Relaxed point defects in CdMg2Zn2S5 (Cmc21)

Each is one defect in a periodic cell, named by the atoms that it adds and removes. Nearby atoms may have rearranged, and its site needn't be the most stable one. Unless it was free, the lattice is the bulk crystal's, which may come from another functional.

One S vacancy (Cd8Mg16S39Zn16, charge +2), relaxed in r2SCAN:
79
Lattice="-9.8673 -3.4455 6.4416 9.8673 3.4455 6.4416 -9.8673 10.3365 0" pbc="T T T"
S -2.091 1.016 2.346
S 2.093 1.016 2.343
S -7.823 4.477 2.326
S -3.873 4.603 2.45
S -6.018 1.154 2.478
S -5.998 8.053 2.46
Cd 0.002 2.286 2.57
S -0.008 4.747 2.573
S -9.866 8.155 2.567
Mg -3.983 2.296 3.203
Mg 3.987 2.289 3.196
Cd -9.87 5.682 3.221
Mg -5.917 5.726 3.206
Zn -2.018 5.792 3.195
Zn -11.841 9.187 3.209
Zn -7.887 9.187 3.207
Mg -3.961 9.183 3.21
Zn -7.879 2.346 3.253
S -2.122 5.875 5.543
S 2.107 5.86 5.541
S -11.945 2.415 5.569
S -7.836 2.426 5.574
S -13.732 5.701 5.649
S -11.894 9.26 5.567
S -7.836 9.262 5.564
S -2.006 12.734 5.563
S -5.973 -1.161 5.694
S -3.905 2.291 5.667
S 3.914 2.297 5.662
S -6 5.692 5.652
S 5.989 5.723 5.69
S -3.909 9.2 5.662
S -9.858 -1.259 5.812
S -9.87 5.622 5.765
S -0.006 9.042 5.782
Zn -7.842 -2.359 6.415
Mg -13.838 1.161 6.444
Mg -5.972 1.165 6.441
Cd -9.892 1.258 6.423
Zn 7.86 4.546 6.418
Zn -11.842 4.576 6.446
Mg -13.825 7.986 6.428
Mg -5.9 7.989 6.418
Zn -2.032 8.066 6.436
Zn 2.019 8.053 6.43
Mg -3.89 11.507 6.444
Mg -15.755 4.597 6.454
Zn -7.899 4.586 6.455
Mg -3.985 4.607 6.486
Mg 3.971 4.607 6.494
Cd -9.862 8.04 6.511
Cd 0.03 11.505 6.457
Zn -2.497 0.833 6.633
Cd -0.01 5.266 6.611
Zn -7.357 11.17 6.625
S -2.057 1.044 8.83
S 2.06 1.039 8.821
S -11.923 4.498 8.781
S -7.814 4.495 8.786
S -2.051 7.928 8.771
S -5.999 1.159 8.889
S -3.873 4.604 8.911
S -13.722 8.059 8.875
S -6.004 8.064 8.863
S -3.869 11.498 8.892
S -0.011 4.719 9.017
S -9.861 8.15 9.025
Zn -7.869 2.342 9.636
Mg -3.961 9.165 9.647
Mg -3.992 2.304 9.697
Cd 0.004 2.266 9.678
Mg 3.989 2.293 9.7
Cd -9.87 5.674 9.677
Mg -5.913 5.749 9.653
Zn -2.018 5.792 9.687
Zn -11.839 9.179 9.68
Zn -7.88 9.177 9.688
S -7.799 9.272 12.012
S -5.986 5.742 12.099

One S vacancy (Cd8Mg16S39Zn16, charge -2), relaxed in r2SCAN:
79
Lattice="-9.8673 -3.4455 6.4416 9.8673 3.4455 6.4416 -9.8673 10.3365 0" pbc="T T T"
S -7.808 4.489 2.322
S -1.921 1.112 2.436
S -5.935 1.178 2.449
S -3.852 4.619 2.427
S 0.001 4.852 2.407
S -6.016 8.069 2.447
S 1.909 1.108 2.452
S -9.879 8.153 2.558
Zn -7.915 2.268 3.113
Cd -9.862 5.692 3.199
Mg -5.892 5.731 3.204
Zn -1.957 5.817 3.2
Mg -3.993 9.212 3.238
Zn -7.914 9.254 3.246
Mg -3.88 2.291 3.285
Mg 3.853 2.311 3.303
Zn -11.841 9.268 3.255
Cd -0.02 2.473 3.801
S -11.927 2.39 5.469
S -7.735 2.379 5.476
S -2.039 5.888 5.534
S 2.046 5.872 5.532
S -11.933 9.217 5.585
S -7.788 9.193 5.571
S -2.126 12.759 5.635
S -6.021 -1.163 5.717
S -3.675 2.22 5.706
S 3.635 2.236 5.733
S -13.75 5.736 5.671
S -5.949 5.694 5.658
S 5.98 5.703 5.686
S -3.879 9.209 5.687
S -9.883 -1.234 5.776
S -9.857 5.563 5.753
S -0.004 9.094 5.75
Cd -0.002 4.186 5.933
Mg -13.816 1.14 6.418
Mg -5.771 1.189 6.416
Cd -9.829 1.254 6.365
Zn -11.858 4.532 6.409
Zn -7.851 4.524 6.395
Mg -3.88 4.534 6.38
Mg -15.791 4.612 6.438
Mg 3.904 4.561 6.417
Cd -9.865 8.034 6.429
Zn -1.979 8.013 6.427
Zn 1.966 7.995 6.416
Mg -4.125 11.548 6.438
Zn 7.902 4.607 6.539
Mg -5.88 8.015 6.453
Mg -13.85 8.061 6.492
Cd -0.054 11.549 6.453
Zn -7.941 -2.276 6.554
Zn -1.164 0.911 6.572
Zn 1.272 0.932 6.556
S -7.788 4.543 8.746
S 0.021 4.66 8.745
S -2.051 1.045 8.837
S -11.957 4.547 8.755
S -2.058 7.942 8.774
S 2.073 1.051 8.857
S -6.004 1.179 8.877
S -3.86 4.604 8.859
S -6.006 8.076 8.914
S -3.864 11.536 8.894
S -13.798 8.096 8.951
S -9.893 8.178 9.014
Zn -1.903 5.721 9.544
Zn -7.9 2.369 9.634
Cd -9.868 5.699 9.632
Mg -5.872 5.749 9.65
Mg -3.961 2.281 9.66
Cd 0.004 2.272 9.673
Mg 3.963 2.307 9.695
Mg -3.959 9.212 9.653
Zn -11.876 9.253 9.729
Zn -7.916 9.253 9.716
S -5.991 5.738 12.105
S -7.845 9.32 12.068

One S vacancy (Cd8Mg16S39Zn16, charge +1, atomic moments summing to 0.4 μB), relaxed in r2SCAN:
79
Lattice="-9.8673 -3.4455 6.4416 9.8673 3.4455 6.4416 -9.8673 10.3365 0" pbc="T T T"
S -7.822 4.486 2.323
S -1.978 1.107 2.423
S 1.973 1.108 2.422
S -3.874 4.625 2.426
S -6.001 1.151 2.457
S -0.006 4.772 2.546
S -6.008 8.076 2.456
S -9.864 8.163 2.572
Zn -7.924 2.313 3.155
Mg -3.963 2.303 3.174
Mg 3.959 2.289 3.181
Cd -9.869 5.688 3.212
Mg -5.917 5.737 3.196
Zn -2.008 5.809 3.204
Zn -11.831 9.249 3.194
Mg -3.962 9.187 3.22
Zn -7.894 9.251 3.19
Cd -0.003 2.398 3.471
S -11.918 2.396 5.513
S -7.867 2.403 5.505
S -2.065 5.835 5.544
S 2.064 5.828 5.541
S -3.933 2.3 5.647
S -6.008 5.709 5.647
S -11.904 9.271 5.565
S -7.831 9.282 5.563
S -2.01 12.771 5.607
S -5.996 -1.169 5.714
S 3.932 2.292 5.655
S -13.739 5.705 5.653
S 6.016 5.719 5.702
S -3.871 9.17 5.674
S -9.855 -1.255 5.754
S -9.878 5.633 5.763
S 0 9.06 5.762
Cd -0.003 4.497 6.21
Mg -13.827 1.17 6.416
Cd -9.893 1.201 6.44
Mg -5.994 1.172 6.426
Zn -11.846 4.547 6.417
Mg -15.769 4.591 6.446
Zn -7.906 4.557 6.414
Mg -13.831 7.999 6.442
Mg -5.897 8.01 6.426
Zn -1.968 8.001 6.438
Zn 1.972 7.999 6.43
Mg -3.883 11.49 6.449
Zn -7.907 -2.311 6.502
Mg -3.972 4.623 6.453
Mg 3.968 4.619 6.462
Zn 7.924 4.598 6.506
Cd -9.863 8.061 6.513
Cd 0.028 11.514 6.46
Zn -2.447 0.895 6.59
Zn 2.437 0.899 6.607
S 2.052 1.047 8.826
S -2.053 1.052 8.809
S -11.932 4.511 8.759
S -7.804 4.508 8.756
S -0.008 4.692 8.814
S -2.05 7.928 8.771
S -5.994 1.172 8.878
S -3.877 4.603 8.89
S -13.721 8.068 8.894
S -6.002 8.075 8.879
S -3.858 11.518 8.901
S -9.865 8.165 9.039
Zn -7.872 2.36 9.642
Zn -1.961 5.753 9.607
Mg -3.949 9.177 9.647
Mg -3.982 2.303 9.698
Cd -0.002 2.317 9.66
Mg 3.982 2.296 9.709
Cd -9.868 5.673 9.656
Mg -5.907 5.752 9.654
Zn -11.841 9.21 9.717
Zn -7.881 9.198 9.719
S -7.802 9.312 12.047
S -6.01 5.724 12.101

One interstitial S atom (Cd8Mg16S41Zn16, charge -2), loosely relaxed in r2SCAN:
81
Lattice="-9.8673 -3.4455 6.4416 9.8673 3.4455 6.4416 -9.8673 10.3365 0" pbc="T T T"
S -7.818 4.456 2.278
S -3.893 4.589 2.31
S -1.922 0.989 2.444
S 2.077 1.055 2.353
S 0.025 4.772 2.518
S -9.811 8.129 2.548
S -5.968 8.143 2.54
Zn -7.882 2.299 3.149
Mg -3.927 2.264 3.058
Mg -5.907 5.74 3.071
Zn -2.006 5.732 3.121
Mg 3.985 2.303 3.207
Cd 0.059 2.352 3.25
Cd -9.84 5.656 3.176
Zn -11.791 9.166 3.25
Zn -7.885 9.25 3.269
Mg -3.919 9.209 3.278
S -3.883 2.259 5.544
S -12.046 2.383 5.542
S -7.859 2.379 5.496
S -6.084 5.736 5.54
S -2.225 5.882 5.456
S -5.919 -1.156 5.583
S -13.726 5.808 5.633
S -11.879 9.265 5.584
S -7.805 9.329 5.604
S -1.924 12.618 5.58
S 3.875 2.374 5.654
S -9.928 5.616 5.719
S 1.616 5.651 5.693
S -0.008 9.003 5.72
S -3.899 9.213 5.715
S -9.748 -1.242 5.789
S -0.051 2.124 5.795
S 6.407 5.491 5.825
Mg 3.974 4.87 6.192
Mg -4.071 4.585 6.316
Zn 2.032 7.908 6.326
Zn -7.798 -2.244 6.446
Zn -2.037 1.097 6.447
Cd -9.957 1.229 6.425
Mg -5.924 1.162 6.351
Zn 1.996 1.192 6.446
Zn -11.908 4.541 6.402
Zn -7.942 4.551 6.359
Mg -5.916 8.007 6.445
Zn -1.999 8.003 6.413
Cd 0.133 11.419 6.428
Mg -3.954 11.57 6.419
Mg -13.788 8.087 6.455
Cd -9.83 8.058 6.454
Zn 8.179 4.392 6.565
Cd -0.375 4.54 6.557
Mg -15.781 4.877 6.553
S -11.956 4.493 8.744
S -7.863 4.524 8.662
S -3.796 4.65 8.701
S 3.872 4.637 8.744
S 2.065 1.047 8.783
S -6.015 1.082 8.751
S -2.112 1.065 8.794
S -2.053 7.946 8.759
S -5.988 7.957 8.901
S -13.693 8.065 8.907
S -3.842 11.508 8.872
S -9.841 8.168 8.995
S -0.039 4.675 9.069
Mg 3.982 2.34 9.566
Cd -9.872 5.673 9.611
Zn -2.018 5.773 9.649
Zn -7.824 9.197 9.644
Mg -3.988 9.167 9.62
Cd -0.032 2.202 9.689
Zn -11.804 9.258 9.683
Zn -7.739 2.416 9.792
Mg -4.031 2.359 9.793
Mg -5.895 5.556 9.842
S -5.769 3.426 11.066
S -7.829 9.399 11.989
S -6.141 6.106 12.316
Mg -4.181 4.466 12.673

One interstitial S atom (Cd8Mg16S41Zn16, charge -1, atomic moments summing to 0.7 μB), loosely relaxed in r2SCAN:
81
Lattice="-9.8673 -3.4455 6.4416 9.8673 3.4455 6.4416 -9.8673 10.3365 0" pbc="T T T"
S 2.073 1.053 2.343
S -7.844 4.478 2.315
S -1.966 0.996 2.381
S -3.905 4.608 2.371
S -0.031 4.727 2.506
S -5.981 8.122 2.51
S -9.825 8.141 2.556
Mg -3.942 2.272 3.09
Mg -5.933 5.749 3.128
Zn -2.015 5.772 3.149
Zn -7.889 2.313 3.162
Cd 0.039 2.295 3.231
Mg 3.979 2.298 3.202
Cd -9.872 5.675 3.225
Zn -11.82 9.17 3.224
Zn -7.883 9.246 3.261
Mg -3.934 9.201 3.257
S -12.031 2.401 5.537
S -7.856 2.384 5.51
S -2.199 5.895 5.477
S -1.961 12.644 5.549
S -5.929 -1.156 5.595
S -3.882 2.26 5.564
S 3.868 2.375 5.649
S -6.077 5.735 5.585
S -13.737 5.783 5.642
S 1.688 5.768 5.614
S -11.883 9.275 5.557
S -7.808 9.326 5.592
S -0.061 9.043 5.734
S -3.925 9.215 5.698
S -9.745 -1.234 5.756
S -0.032 2.164 5.773
S 6.396 5.542 5.782
S -9.893 5.61 5.77
Mg -14.002 1.131 6.346
Mg -4.049 4.591 6.316
Mg 3.947 4.802 6.266
Zn -7.799 -2.257 6.443
Zn -2.008 1.108 6.412
Cd -9.954 1.228 6.406
Mg -5.928 1.156 6.359
Zn 1.992 1.179 6.428
Zn -7.907 4.537 6.419
Zn -11.892 4.558 6.409
Zn -2.039 8.026 6.425
Zn 1.928 7.993 6.403
Mg -13.789 8.076 6.436
Cd -9.838 8.074 6.444
Cd 0.095 11.461 6.442
Mg -3.968 11.56 6.416
Zn 8.222 4.384 6.519
Cd -0.293 4.596 6.503
Mg -15.806 4.832 6.519
Mg -5.927 8.017 6.461
S -3.787 4.63 8.709
S -2.069 1.035 8.756
S 2.073 1.035 8.763
S -6.036 1.102 8.775
S -11.935 4.507 8.751
S -7.8 4.471 8.758
S 3.867 4.637 8.769
S -2.062 7.949 8.768
S -5.988 7.944 8.911
S -13.71 8.06 8.888
S -3.859 11.5 8.864
S -0.026 4.689 9.029
S -9.83 8.149 8.987
Cd -0.009 2.214 9.648
Mg -3.982 2.309 9.647
Mg 3.974 2.328 9.579
Cd -9.843 5.667 9.627
Zn -2.004 5.776 9.639
Zn -11.804 9.22 9.644
Zn -7.825 9.189 9.641
Mg -3.997 9.166 9.629
Zn -7.876 2.312 9.703
Mg -5.832 5.555 9.832
S -5.516 3.313 11.231
S -7.844 9.391 11.984
S -6.194 6.045 12.264

One interstitial Mg atom (Cd8Mg17S40Zn16, charge +2), relaxed in r2SCAN:
81
Lattice="-9.8673 -3.4455 6.4416 9.8673 3.4455 6.4416 -9.8673 10.3365 0" pbc="T T T"
S -7.787 4.484 2.33
S -2.062 1.047 2.407
S 2.054 1.047 2.414
S -6.023 1.142 2.445
S -3.875 4.63 2.448
S -6.027 8.085 2.506
S 0.005 4.716 2.598
S -9.873 8.144 2.632
Cd -9.865 5.634 3.145
Zn -7.881 2.345 3.23
Mg -4.001 2.311 3.172
Cd -0.006 2.262 3.228
Mg 3.983 2.303 3.197
Mg -5.908 5.75 3.226
Zn -1.987 5.774 3.227
Mg -3.97 9.181 3.248
Zn -11.832 9.231 3.27
Zn -7.912 9.228 3.279
S -3.985 2.348 5.635
S -11.942 2.358 5.565
S -7.823 2.36 5.565
S -2.058 5.846 5.564
S 2.056 5.845 5.564
S -2.007 12.742 5.619
S -5.985 -1.191 5.687
S 3.999 2.331 5.656
S -9.876 5.383 5.701
S -13.731 5.734 5.7
S 6.036 5.719 5.67
S -6.036 5.765 5.676
S -3.888 9.183 5.694
S -11.815 9.33 5.678
S -7.924 9.33 5.686
S 0.002 2.135 5.85
S -0.005 9.085 5.766
S -9.852 -1.266 5.875
Cd -9.866 7.715 6.278
Mg -13.849 1.148 6.445
Zn -2.18 1.261 6.357
Zn 2.179 1.256 6.367
Mg 3.981 4.655 6.448
Zn -1.988 8.01 6.433
Zn 1.982 8.014 6.437
Zn -7.867 -2.331 6.514
Mg -5.952 1.125 6.458
Cd -9.885 1.224 6.497
Zn -11.911 4.49 6.461
Zn -7.832 4.498 6.456
Mg -15.762 4.599 6.49
Zn 7.894 4.567 6.506
Mg -3.993 4.672 6.45
Cd -0.003 4.683 6.457
Mg -13.8 8.048 6.457
Mg -5.925 8.071 6.466
Mg -3.887 11.477 6.507
Cd 0.029 11.519 6.515
Mg 0 0.01 7.523
S -1.953 1.037 8.769
S 1.963 1.031 8.777
S -11.931 4.501 8.793
S -7.802 4.498 8.789
S -2.08 7.93 8.769
S -5.974 1.174 8.899
S -3.864 4.598 8.889
S -13.72 8.057 8.903
S -5.988 8.064 8.913
S -9.863 8.231 8.903
S -0.008 4.766 8.995
S -3.865 11.516 8.961
Zn -7.878 2.331 9.672
Mg -3.953 2.301 9.671
Mg 3.956 2.297 9.685
Cd -9.865 5.636 9.675
Mg -5.891 5.732 9.682
Zn -2.004 5.788 9.672
Mg -3.947 9.179 9.697
Cd 0.003 2.418 9.836
Zn -11.896 9.176 9.762
Zn -7.823 9.167 9.765
S -6.005 5.737 12.123
S -7.809 9.296 12.062

One interstitial Cd atom (Cd9Mg16S40Zn16, charge +2), relaxed in r2SCAN:
81
Lattice="-9.8673 -3.4455 6.4416 9.8673 3.4455 6.4416 -9.8673 10.3365 0" pbc="T T T"
S -7.789 4.486 2.334
S -2.065 1.043 2.401
S 2.058 1.048 2.406
S -6.02 1.157 2.452
S -3.877 4.63 2.451
S -6.012 8.075 2.495
S -0.002 4.722 2.594
S -9.873 8.138 2.622
Cd -9.866 5.634 3.146
Zn -7.883 2.348 3.238
Mg -3.996 2.315 3.175
Cd -0.006 2.264 3.196
Mg 3.984 2.302 3.2
Mg -5.909 5.747 3.23
Zn -1.994 5.772 3.226
Zn -7.901 9.217 3.233
Mg -3.966 9.18 3.249
Zn -11.833 9.224 3.251
S -3.986 2.35 5.636
S -11.942 2.36 5.563
S -7.824 2.363 5.568
S 2.058 5.849 5.564
S -2.063 5.851 5.563
S -11.858 9.316 5.644
S -7.874 9.32 5.632
S -2.012 12.743 5.632
S -5.985 -1.186 5.699
S 3.995 2.336 5.657
S -9.872 5.394 5.702
S -13.731 5.73 5.696
S 6.024 5.726 5.683
S -6.034 5.758 5.678
S -3.88 9.183 5.693
S 0.002 2.179 5.808
S -0.002 9.078 5.777
S -9.855 -1.264 5.874
Cd -9.859 7.732 6.25
Zn -2.175 1.259 6.353
Zn 2.173 1.254 6.363
Zn -1.986 8.01 6.439
Zn 1.987 8.012 6.443
Zn -7.871 -2.325 6.509
Mg -5.951 1.131 6.463
Mg -13.85 1.155 6.451
Cd -9.887 1.227 6.494
Zn -11.906 4.494 6.453
Zn -7.835 4.501 6.457
Mg -15.757 4.594 6.485
Zn 7.888 4.573 6.502
Mg -3.991 4.669 6.452
Cd -0.005 4.706 6.46
Mg 3.975 4.654 6.458
Mg -13.814 8.036 6.464
Mg -5.906 8.06 6.465
Mg -3.896 11.476 6.502
Cd 0.028 11.515 6.506
Cd -9.867 10.318 7.519
S -2.022 1.061 8.807
S 2.028 1.059 8.814
S -11.938 4.493 8.787
S -7.794 4.488 8.787
S -2.079 7.932 8.772
S -5.985 1.169 8.901
S -3.87 4.613 8.89
S -13.719 8.055 8.905
S -5.987 8.066 8.91
S -0.007 4.766 8.997
S -9.859 8.167 8.969
S -3.859 11.51 8.951
Zn -7.882 2.325 9.672
Mg -4 2.331 9.694
Mg 4.001 2.325 9.706
Cd -9.865 5.579 9.69
Mg -5.897 5.74 9.682
Zn -2.004 5.789 9.672
Mg -3.947 9.179 9.696
Cd 0.001 2.41 9.83
Zn -11.904 9.176 9.779
Zn -7.811 9.17 9.78
S -6.006 5.736 12.121
S -7.805 9.296 12.073

One interstitial Zn atom (Cd8Mg16S40Zn17, charge +2), relaxed in r2SCAN:
81
Lattice="-9.8673 -3.4455 6.4416 9.8673 3.4455 6.4416 -9.8673 10.3365 0" pbc="T T T"
S -7.796 4.505 2.335
S -2.069 1.044 2.381
S 2.045 1.045 2.389
S -6.016 1.166 2.445
S -3.865 4.617 2.443
S -6.011 8.064 2.477
S 0.004 4.726 2.589
S -9.884 8.15 2.601
Mg -3.984 2.309 3.203
Cd -0.014 2.263 3.212
Mg 3.952 2.296 3.227
Zn -7.869 2.369 3.232
Cd -9.86 5.662 3.197
Mg -5.896 5.74 3.219
Zn -1.994 5.772 3.224
Zn -11.861 9.217 3.227
Zn -7.9 9.21 3.226
Mg -3.975 9.168 3.24
S -11.925 2.383 5.56
S -7.814 2.389 5.563
S -2.053 5.861 5.559
S 2.067 5.858 5.556
S -11.911 9.296 5.597
S -7.838 9.292 5.597
S -2.044 12.733 5.632
S -6.015 -1.177 5.674
S -3.912 2.303 5.662
S 3.909 2.302 5.68
S -13.736 5.723 5.683
S -6.003 5.732 5.667
S 6.016 5.722 5.658
S -3.867 9.179 5.679
S -0.004 2.16 5.806
S -9.859 5.523 5.754
S 0.009 9.083 5.761
S -9.87 -1.258 5.877
Zn -2.058 1.167 6.333
Zn 2.047 1.16 6.331
Cd -9.873 7.93 6.266
Mg -5.927 1.146 6.444
Mg -13.832 1.156 6.441
Zn -11.869 4.533 6.431
Zn -7.849 4.539 6.444
Mg -3.961 4.632 6.434
Mg 3.967 4.632 6.444
Cd 0.004 4.674 6.407
Mg -13.841 8.035 6.436
Mg -5.895 8.042 6.431
Zn -1.976 8.017 6.441
Zn 1.995 8.016 6.444
Zn -7.881 -2.325 6.5
Cd -9.871 1.247 6.495
Mg -15.753 4.583 6.476
Zn 7.869 4.571 6.491
Mg -3.954 11.472 6.481
Cd 0.012 11.517 6.501
Zn -0.001 0.021 8.151
S -1.963 1.027 8.793
S 1.963 1.032 8.792
S -11.941 4.494 8.771
S -7.776 4.485 8.782
S -2.059 7.948 8.774
S -5.97 1.16 8.891
S -3.841 4.606 8.881
S -13.759 8.045 8.891
S -5.968 8.048 8.887
S -9.867 8.206 8.949
S -3.897 11.504 8.925
S 0.006 4.807 8.957
Zn -7.869 2.317 9.667
Mg -3.994 2.33 9.676
Mg 3.987 2.337 9.689
Cd -9.858 5.494 9.697
Mg -5.873 5.726 9.672
Zn -1.991 5.808 9.671
Mg -3.94 9.18 9.683
Zn -11.96 9.115 9.801
Zn -7.764 9.126 9.791
Cd -0.005 2.516 9.865
S -5.994 5.729 12.108
S -7.809 9.289 12.067

S in place of one Mg atom (Cd8Mg15S41Zn16, charge +2), loosely relaxed in r2SCAN:
80
Lattice="-9.8673 -3.4455 6.4416 9.8673 3.4455 6.4416 -9.8673 10.3365 0" pbc="T T T"
S -2.025 1.061 2.345
S -7.828 4.501 2.347
S 2.236 1.315 2.424
S -5.973 8.075 2.436
S -6.005 1.182 2.486
S -3.887 4.607 2.457
S -0.065 4.739 2.52
S -9.824 8.228 2.531
S 3.844 2.366 3.146
Zn -7.915 2.348 3.232
Mg -3.958 2.298 3.239
Cd -9.876 5.718 3.215
Mg -5.918 5.733 3.223
Zn -2.044 5.805 3.23
Zn -11.827 9.231 3.215
Mg -3.931 9.156 3.234
Cd -0.134 2.369 3.325
Zn -7.832 9.045 3.342
S -11.88 9.306 5.544
S -5.939 -1.192 5.616
S -11.951 2.403 5.556
S -7.822 2.404 5.579
S -13.722 5.699 5.63
S -2.075 5.858 5.563
S 2.022 5.853 5.599
S -7.801 9.313 5.609
S -2.06 12.749 5.555
S -3.879 2.274 5.705
S -6.009 5.737 5.671
S 5.99 5.718 5.686
S -3.874 9.18 5.668
S -9.867 -1.25 5.797
S -0.025 2.202 5.817
S 3.783 2.328 5.782
S -9.864 5.623 5.767
S -0.003 9.072 5.761
Zn -7.862 -2.272 6.182
Mg -5.921 1.116 6.289
Mg -13.76 8.005 6.342
Mg -13.841 1.164 6.45
Cd -9.898 1.233 6.399
Mg -15.749 4.6 6.418
Zn -11.839 4.56 6.432
Zn -7.889 4.576 6.433
Mg -3.979 4.614 6.447
Zn 7.887 4.557 6.444
Zn -1.978 8.022 6.444
Mg -3.95 11.49 6.412
Cd -0.015 11.524 6.417
Zn -1.995 1.103 6.461
Zn 1.909 1.116 6.499
Cd -0.048 4.678 6.5
Mg 3.944 4.681 6.499
Mg -5.888 8.041 6.466
Zn 1.968 8.044 6.457
Cd -9.864 8.07 6.458
S -2.058 1.02 8.795
S 2.047 1.04 8.821
S -7.769 4.438 8.781
S -11.9 4.501 8.772
S -2.045 7.932 8.776
S -13.626 7.997 8.782
S -6.134 0.948 8.915
S -3.889 4.557 8.898
S -6 8.046 8.908
S -3.837 11.513 8.858
S -0.016 4.716 9.029
S -9.852 8.142 9.003
Mg 3.991 2.288 9.596
Mg -3.951 9.179 9.627
Mg -3.905 2.265 9.709
Cd -0.015 2.26 9.663
Cd -9.839 5.677 9.655
Mg -5.892 5.728 9.683
Zn -2.007 5.773 9.665
Zn -11.817 9.204 9.667
Zn -7.878 9.201 9.675
Zn -8.121 2.41 9.777
S -7.81 9.304 12.039
S -6.008 5.725 12.121

S in place of one Mg atom (Cd8Mg15S41Zn16, charge -2), loosely relaxed in r2SCAN:
80
Lattice="-9.8673 -3.4455 6.4416 9.8673 3.4455 6.4416 -9.8673 10.3365 0" pbc="T T T"
S 2.149 0.885 2.271
S -1.955 1.066 2.4
S -5.988 1.177 2.433
S -7.821 4.473 2.384
S -3.862 4.556 2.493
S -5.979 7.956 2.463
S 0.013 4.744 2.626
S -9.873 8.121 2.57
Mg -3.927 2.221 3.241
Cd 0.278 2.22 3.18
Zn -11.833 9.224 3.234
Zn -7.867 9.171 3.2
Mg -3.988 9.186 3.218
Zn -7.874 2.299 3.262
Cd -9.869 5.693 3.253
Mg -5.892 5.673 3.27
Zn -1.983 5.724 3.29
S -5.984 -1.319 5.441
S -11.882 2.358 5.625
S -7.796 2.377 5.592
S -2.1 5.779 5.633
S 2.014 5.851 5.608
S -7.824 9.245 5.562
S -11.943 9.251 5.57
S -2.04 12.744 5.562
S -0.005 2.138 5.749
S -3.928 2.178 5.684
S 3.856 2.262 5.741
S -13.736 5.684 5.677
S -6 5.678 5.72
S 6.025 5.702 5.75
S -3.869 9.123 5.681
S -9.838 -1.294 5.793
S -9.892 5.596 5.794
S -0.031 9.041 5.811
Mg -3.996 11.497 6.347
Zn -7.829 -2.392 6.438
Zn -1.988 1.09 6.419
Zn 2.024 1.115 6.417
Mg 3.942 4.535 6.406
Mg -5.915 8.026 6.443
Mg -5.973 0.919 6.482
Mg -13.812 1.131 6.484
Cd -9.8 1.151 6.525
Zn -11.863 4.535 6.485
Zn -7.913 4.537 6.488
Mg -4.005 4.48 6.509
Zn 7.931 4.536 6.509
Mg -15.767 4.565 6.461
Cd -0.014 4.577 6.455
Mg -13.872 8.029 6.51
Zn -2.003 7.963 6.477
Zn 1.961 7.999 6.485
Cd -9.882 8.077 6.452
Cd -0.029 11.523 6.469
S -6.41 0.038 8.681
S 2.012 0.994 8.768
S -2.062 1.059 8.778
S -5.992 2.113 8.789
S -11.966 4.422 8.824
S -7.972 4.76 8.822
S -2.041 7.934 8.82
S -3.794 11.477 8.816
S -13.646 7.953 8.878
S -5.964 8.07 8.896
S -3.818 4.697 8.95
S 0.017 4.69 9.019
S -9.879 8.229 8.989
Mg 3.982 2.239 9.456
Zn -11.927 9.198 9.634
Cd 0.008 2.21 9.693
Zn -8.035 2.608 9.736
Cd -10.066 5.829 9.71
Mg -5.917 5.755 9.681
Zn -1.921 5.796 9.723
Zn -7.878 9.19 9.672
Mg -3.944 9.205 9.677
Mg -3.831 2.373 9.769
S -7.82 9.196 11.996
S -5.992 5.681 12.137

S in place of one Mg atom (Cd8Mg15S41Zn16, charge +1, atomic moments summing to 0.7 μB), relaxed in r2SCAN:
80
Lattice="-9.8673 -3.4455 6.4416 9.8673 3.4455 6.4416 -9.8673 10.3365 0" pbc="T T T"
S -2.053 1.051 2.34
S 2.088 1.323 2.279
S -7.83 4.514 2.351
S -3.893 4.618 2.447
S -5.97 8.088 2.449
S -6.007 1.202 2.519
S -0.079 4.726 2.539
S -9.823 8.235 2.543
S 3.678 2.463 2.964
Mg -3.956 2.31 3.235
Zn -7.928 2.356 3.225
Cd -9.879 5.729 3.221
Mg -5.919 5.745 3.225
Zn -2.038 5.792 3.242
Zn -11.828 9.234 3.247
Mg -3.912 9.171 3.245
Cd -0.132 2.331 3.319
Zn -7.834 9.095 3.322
S -5.934 -1.201 5.589
S -11.948 2.403 5.563
S -7.848 2.424 5.564
S -13.72 5.703 5.648
S -2.068 5.844 5.578
S 2.047 5.845 5.591
S -11.882 9.309 5.568
S -7.797 9.325 5.596
S -2.028 12.741 5.565
S -3.864 2.289 5.691
S -6.011 5.74 5.675
S 5.974 5.711 5.672
S -3.859 9.161 5.684
S -9.879 -1.25 5.777
S 0.002 2.185 5.82
S -9.865 5.638 5.772
S 0.005 9.067 5.77
S 3.878 2.29 5.929
Zn -7.858 -2.265 6.249
Mg -5.924 1.123 6.214
Mg -13.844 1.152 6.437
Cd -9.899 1.217 6.422
Mg -15.746 4.604 6.433
Zn -11.839 4.566 6.441
Zn -7.895 4.586 6.447
Zn 7.88 4.555 6.433
Mg -13.764 8.014 6.407
Zn -1.97 8.011 6.445
Mg -3.921 11.481 6.438
Cd 0.009 11.526 6.425
Zn -1.98 1.112 6.465
Zn 1.983 1.141 6.518
Mg -3.98 4.613 6.454
Mg 3.951 4.619 6.521
Cd -0.023 4.659 6.473
Zn 1.974 8.027 6.457
Cd -9.855 8.093 6.47
Mg -5.891 8.055 6.461
S -2.079 1.013 8.796
S 2.026 1.031 8.849
S -6.229 1.05 8.772
S -11.9 4.477 8.779
S -7.79 4.455 8.792
S -2.038 7.922 8.781
S -13.557 7.954 8.812
S -3.896 4.546 8.905
S -5.98 8.046 8.907
S -3.801 11.487 8.889
S -0.021 4.714 9.01
S -9.815 8.147 9.013
Mg 3.998 2.275 9.552
Mg -3.964 2.227 9.686
Cd -0.036 2.255 9.66
Zn -8.083 2.378 9.748
Cd -9.861 5.686 9.66
Mg -5.9 5.729 9.68
Zn -2.004 5.762 9.669
Zn -11.809 9.18 9.669
Zn -7.856 9.204 9.697
Mg -3.937 9.171 9.651
S -7.795 9.304 12.045
S -6.009 5.73 12.122
